Relaxed structures: I41/amd YVO4(100) on R-3m KSmS2(0001)

2 cells of YVO4(100) on 6 of KSmS2(0001), with [010] along [10-10]; the film is strained by +0.3% and −1.8% in the plane and +0.7% along its normal. The learned potential PET-MAD placed the film on the substrate, for up to three pairs of terminations. DFT then relaxed up to 6 Å on each side of the interface, with the rest of the substrate held and the rest of the film rigid, and the same atoms of each slab alone.

The interface (18 K, 96 O, 36 S, 18 Sm, 24 V and 24 Y atoms), relaxed in r2SCAN+rVV10:
216
Lattice="0 7.1262 0 -12.343 0 0 0 0 57.6" pbc="T T F"
K -10.286 3.595 7.039
K -6.172 3.595 7.039
K -2.057 3.595 7.039
S -8.229 2.396 8.848
S -4.115 2.396 8.848
S -0.001 2.396 8.848
S -10.287 5.921 8.895
S -6.172 5.921 8.895
S -2.058 5.921 8.895
Sm -10.287 1.159 10.287
Sm -6.173 1.159 10.287
Sm -2.058 1.159 10.287
Sm -8.233 4.771 10.352
Sm -4.118 4.771 10.352
Sm -0.004 4.771 10.352
S -8.23 0.022 11.772
S -4.115 0.022 11.772
S -0.001 0.022 11.772
S -10.287 3.542 11.773
S -6.173 3.542 11.773
S -2.058 3.542 11.773
K -8.229 2.375 13.891
K -4.114 2.375 13.891
K 0 2.375 13.891
K -10.286 5.938 13.891
K -6.172 5.938 13.891
K -2.057 5.938 13.891
S -10.286 1.188 16.016
S -6.172 1.188 16.016
S -2.057 1.188 16.016
S -8.229 4.751 16.016
S -4.114 4.751 16.016
S 0 4.751 16.016
Sm -8.229 0 17.534
Sm -4.114 0 17.534
Sm 0 0 17.534
Sm -10.286 3.563 17.534
Sm -6.172 3.563 17.534
Sm -2.057 3.563 17.534
S -8.229 2.375 19.052
S -4.114 2.375 19.052
S 0 2.375 19.052
S -10.286 5.938 19.052
S -6.172 5.938 19.052
S -2.057 5.938 19.052
K -10.286 1.188 21.177
K -6.172 1.188 21.177
K -2.057 1.188 21.177
K -8.229 4.751 21.177
K -4.114 4.751 21.177
K 0 4.751 21.177
S -10.299 3.587 23.284
S -6.166 3.58 23.264
S -2.049 3.598 23.303
S -8.238 7.111 23.276
S -4.098 7.114 23.294
S -0.007 7.114 23.313
Sm -8.231 2.36 24.764
Sm -4.112 2.366 24.792
Sm 0 2.37 24.823
Sm -6.172 5.968 24.815
Sm -10.29 5.962 24.855
Sm -2.053 5.972 24.88
S -10.274 1.206 26.284
S -6.178 1.207 26.297
S -2.063 1.225 26.299
S -8.211 4.737 26.277
S -4.154 4.743 26.312
S -12.319 4.737 26.385
K -10.118 3.501 28.221
K -6.239 3.551 28.159
K -2.139 3.628 28.219
O -8.538 1.853 30.134
O -9.365 5.377 30.136
O -2.357 1.776 30.164
O -3.172 5.399 30.161
O -10.831 3.125 31.213
O -4.663 3.117 31.192
O -7.046 4.077 31.196
O -0.894 4.075 31.212
O -10.807 0.511 31.332
V -9.689 1.828 31.342
V -8.196 5.372 31.325
O -7.079 6.691 31.322
O -4.645 0.505 31.381
V -3.524 1.819 31.353
V -2.021 5.381 31.365
O -0.896 6.692 31.384
Y -6.651 1.8 31.524
Y -0.476 1.805 31.514
Y -11.241 5.4 31.509
Y -5.062 5.392 31.516
O -8.675 1.861 32.729
O -2.512 1.885 32.739
O -9.2 5.334 32.72
O -3.043 5.322 32.744
O -0.014 1.846 33.681
O -6.188 1.853 33.684
O -11.693 5.359 33.682
O -5.53 5.363 33.681
O -10.184 0.505 34.977
O -4.012 0.507 34.978
V -11.255 1.826 34.999
Y -8.183 1.827 34.999
V -5.083 1.828 35.001
Y -2.01 1.827 34.999
O -10.178 3.14 35.004
O -4.008 3.143 35.012
O -7.707 4.071 35.006
O -1.532 4.071 35.009
Y -9.7 5.385 34.994
V -6.63 5.385 35
Y -3.531 5.386 35.002
V -0.456 5.385 34.998
O -7.702 6.706 34.976
O -1.528 6.706 34.975
O -12.316 1.824 36.322
O -6.145 1.824 36.322
O -11.741 5.39 36.323
O -5.569 5.39 36.323
O -8.648 1.822 37.234
O -2.477 1.822 37.234
O -9.236 5.392 37.235
O -3.064 5.392 37.235
O -10.773 0.497 38.568
O -4.602 0.497 38.568
V -9.711 1.824 38.565
Y -6.626 1.826 38.567
V -3.54 1.824 38.565
Y -0.454 1.826 38.567
O -10.775 3.153 38.563
O -4.604 3.153 38.563
O -7.113 4.059 38.563
O -0.942 4.059 38.563
Y -11.258 5.388 38.566
V -8.173 5.39 38.565
Y -5.087 5.388 38.566
V -2.001 5.39 38.565
O -7.108 6.718 38.568
O -0.937 6.718 38.568
O -8.655 1.827 39.899
O -2.483 1.827 39.899
O -9.231 5.388 39.898
O -3.059 5.388 39.898
O -12.322 1.829 40.811
O -6.15 1.829 40.811
O -11.734 5.385 40.81
O -5.563 5.385 40.81
O -10.199 0.495 42.139
O -4.027 0.495 42.139
V -11.258 1.827 42.141
Y -8.172 1.824 42.142
V -5.087 1.827 42.141
Y -2.001 1.824 42.142
O -10.194 3.155 42.144
O -4.022 3.155 42.144
O -7.688 4.06 42.144
O -1.516 4.06 42.144
Y -9.712 5.389 42.143
V -6.625 5.388 42.141
Y -3.54 5.389 42.143
V -0.454 5.388 42.141
O -7.689 6.716 42.139
O -1.518 6.716 42.139
O -12.316 1.824 43.474
O -6.145 1.824 43.474
O -11.741 5.39 43.475
O -5.569 5.39 43.475
O -8.648 1.822 44.386
O -2.477 1.822 44.386
O -9.236 5.392 44.387
O -3.064 5.392 44.387
O -10.787 0.51 45.708
O -4.616 0.51 45.708
V -9.715 1.825 45.706
Y -6.617 1.826 45.73
V -3.543 1.825 45.706
Y -0.446 1.826 45.73
O -10.79 3.139 45.705
O -4.618 3.139 45.705
O -7.095 4.073 45.702
O -0.924 4.073 45.702
Y -11.265 5.388 45.731
V -8.168 5.389 45.706
Y -5.093 5.388 45.731
V -1.997 5.389 45.706
O -7.094 6.704 45.711
O -0.922 6.704 45.711
O -8.624 1.828 47.02
O -2.453 1.828 47.02
O -9.26 5.383 47.02
O -3.088 5.383 47.02
O -12.309 1.827 47.971
O -6.138 1.827 47.971
O -11.744 5.381 47.971
O -5.572 5.381 47.971
Y -8.146 1.822 49.209
Y -1.974 1.822 49.209
Y -9.737 5.384 49.211
Y -3.565 5.384 49.211
O -10.146 0.518 49.408
O -3.975 0.518 49.408
V -11.276 1.823 49.36
V -5.105 1.823 49.36
O -10.145 3.126 49.415
O -3.974 3.126 49.415
O -7.734 4.082 49.41
O -1.562 4.082 49.41
V -6.604 5.386 49.36
V -0.433 5.386 49.36
O -7.736 6.689 49.408
O -1.564 6.689 49.408
O -6.262 1.82 50.548
O -0.091 1.82 50.548
O -11.62 5.39 50.549
O -5.449 5.39 50.549

The strained slab of I41/amd YVO4(100) alone (96 O, 24 V and 24 Y atoms), relaxed in r2SCAN+rVV10:
144
Lattice="0 7.1262 0 -12.343 0 0 0 0 33.6" pbc="T T F"
O -8.543 1.834 6.603
O -2.371 1.835 6.603
O -9.346 5.399 6.603
O -3.175 5.399 6.603
O -10.823 0.528 7.754
O -4.651 0.528 7.753
V -9.693 1.835 7.798
V -3.521 1.835 7.798
O -10.823 3.142 7.751
O -4.652 3.142 7.752
O -7.066 4.091 7.752
O -0.894 4.091 7.752
V -8.196 5.398 7.798
V -2.025 5.398 7.798
O -7.066 6.706 7.754
O -0.894 6.705 7.753
Y -6.652 1.835 7.938
Y -0.481 1.835 7.938
Y -11.237 5.398 7.938
Y -5.066 5.398 7.938
O -8.667 1.837 9.187
O -2.495 1.836 9.187
O -9.222 5.397 9.187
O -3.051 5.398 9.187
O -6.179 1.838 10.131
O -0.007 1.838 10.131
O -11.71 5.398 10.132
O -5.539 5.398 10.132
O -10.187 0.519 11.444
O -4.015 0.519 11.444
V -11.258 1.837 11.445
Y -8.184 1.837 11.425
V -5.087 1.837 11.445
Y -2.012 1.837 11.425
O -10.186 3.155 11.446
O -4.015 3.155 11.446
O -7.704 4.082 11.447
O -1.532 4.082 11.447
Y -9.706 5.4 11.425
V -6.632 5.4 11.446
Y -3.535 5.4 11.425
V -0.461 5.4 11.446
O -7.704 6.718 11.443
O -1.532 6.718 11.443
O -12.32 1.836 12.767
O -6.148 1.836 12.767
O -11.744 5.402 12.769
O -5.572 5.402 12.769
O -8.652 1.834 13.68
O -2.48 1.834 13.68
O -9.239 5.404 13.681
O -3.068 5.404 13.681
O -10.777 0.509 15.013
O -4.605 0.509 15.013
V -9.714 1.836 15.01
Y -6.629 1.837 15.012
V -3.543 1.836 15.01
Y -0.458 1.837 15.012
O -10.778 3.165 15.009
O -4.607 3.165 15.009
O -7.117 4.071 15.009
O -0.945 4.071 15.009
Y -11.261 5.399 15.012
V -8.176 5.402 15.011
Y -5.09 5.399 15.012
V -2.004 5.402 15.011
O -7.111 6.73 15.014
O -0.94 6.73 15.014
O -8.658 1.839 16.345
O -2.486 1.839 16.345
O -9.234 5.399 16.343
O -3.062 5.399 16.343
O -12.325 1.841 17.257
O -6.153 1.841 17.257
O -11.737 5.397 17.256
O -5.566 5.397 17.256
O -10.202 0.507 18.585
O -4.031 0.507 18.585
V -11.262 1.839 18.587
Y -8.175 1.836 18.587
V -5.09 1.839 18.587
Y -2.004 1.836 18.587
O -10.197 3.167 18.59
O -4.026 3.167 18.59
O -7.691 4.072 18.589
O -1.519 4.072 18.589
Y -9.715 5.401 18.588
V -6.629 5.399 18.586
Y -3.543 5.401 18.588
V -0.457 5.399 18.586
O -7.692 6.728 18.585
O -1.521 6.728 18.585
O -12.32 1.836 19.919
O -6.148 1.836 19.919
O -11.744 5.402 19.921
O -5.572 5.402 19.921
O -8.652 1.834 20.831
O -2.48 1.834 20.831
O -9.239 5.404 20.833
O -3.068 5.404 20.833
O -7.099 4.085 22.148
O -0.927 4.085 22.148
O -10.79 0.522 22.154
O -4.619 0.522 22.154
V -9.718 1.837 22.151
Y -6.621 1.838 22.176
V -3.546 1.837 22.151
Y -0.449 1.838 22.176
O -10.793 3.151 22.15
O -4.621 3.151 22.15
Y -11.268 5.4 22.177
V -8.171 5.401 22.151
Y -5.096 5.4 22.177
V -2 5.401 22.151
O -7.097 6.716 22.156
O -0.926 6.716 22.156
O -8.627 1.84 23.466
O -2.456 1.84 23.466
O -9.263 5.395 23.465
O -3.091 5.395 23.465
O -12.312 1.839 24.417
O -6.141 1.839 24.417
O -11.747 5.393 24.416
O -5.575 5.393 24.416
Y -8.149 1.834 25.655
Y -1.977 1.834 25.655
Y -9.74 5.396 25.657
Y -3.568 5.396 25.657
V -11.28 1.835 25.806
V -5.108 1.835 25.806
V -6.607 5.397 25.805
V -0.436 5.397 25.805
O -10.15 0.53 25.853
O -3.978 0.53 25.853
O -10.148 3.138 25.86
O -3.977 3.138 25.86
O -7.737 4.094 25.856
O -1.566 4.094 25.856
O -7.739 6.7 25.854
O -1.567 6.7 25.854
O -6.265 1.832 26.993
O -0.094 1.832 26.993
O -11.623 5.402 26.995
O -5.452 5.402 26.995
